Relaxed structures: Fm-3m PbS(100) on I4/mmm Ba2ZnN2(001)

1 cell of PbS(100) on 1 of Ba2ZnN2(001), with [01-1] along [010]; the film is strained by −1.4% and −1.4% in the plane and +0.6% along its normal. The learned potential PET-MAD placed the film on the substrate, for up to three pairs of terminations. DFT then relaxed up to 6 Å on each side of the interface, with the rest of the substrate held and the rest of the film rigid, and the same atoms of each slab alone.

The interface (8 Ba, 8 N, 8 Pb, 8 S and 4 Zn atoms), relaxed in r2SCAN+rVV10:
36
Lattice="4.1458 0 0 0 4.1458 0 0 0 60.48" pbc="T T F"
Ba 0.011 4.144 6.707
N 2.083 2.071 7.094
Zn 2.076 2.073 8.9
N 2.069 2.079 10.717
Ba 4.143 4.145 10.858
Ba 2.073 2.073 13.292
N 0 0 13.473
Zn 0 0 15.298
N 0 0 17.122
Ba 2.073 2.073 17.304
Ba 0 0 19.749
N 2.073 2.073 19.931
Zn 2.073 2.073 21.755
N 2.073 2.073 23.579
Ba 0 0 23.761
Ba 2.072 2.08 26.188
N 4.137 0.001 26.38
Zn 4.141 0.024 28.2
N 0.001 0.057 30.022
Ba 2.067 2.108 30.116
Pb 4.136 0.038 32.759
S 2.057 2.1 33.04
S 4.131 0.034 35.856
Pb 2.057 2.107 35.958
Pb 4.127 0.037 38.884
S 2.054 2.11 38.884
S 4.127 0.037 41.875
Pb 2.054 2.11 41.875
Pb 4.127 0.037 44.865
S 2.054 2.11 44.865
S 4.127 0.037 47.856
Pb 2.054 2.11 47.856
Pb 4.13 0.037 50.964
S 2.06 2.109 51.019
S 4.13 0.039 53.751
Pb 2.057 2.106 53.815

The strained slab of Fm-3m PbS(100) alone (8 Pb and 8 S atoms), relaxed in r2SCAN+rVV10:
16
Lattice="4.1458 0 0 0 4.1458 0 0 0 34.56" pbc="T T F"
Pb 4.126 0.038 6.834
S 2.054 2.118 6.899
S 4.127 0.043 9.63
Pb 2.052 2.117 9.684
Pb 4.122 0.043 12.795
S 2.05 2.116 12.795
S 4.122 0.043 15.785
Pb 2.05 2.116 15.785
Pb 4.122 0.043 18.776
S 2.05 2.116 18.776
S 4.122 0.043 21.766
Pb 2.05 2.116 21.766
Pb 4.126 0.043 24.875
S 2.055 2.116 24.93
S 4.126 0.045 27.662
Pb 2.052 2.112 27.726
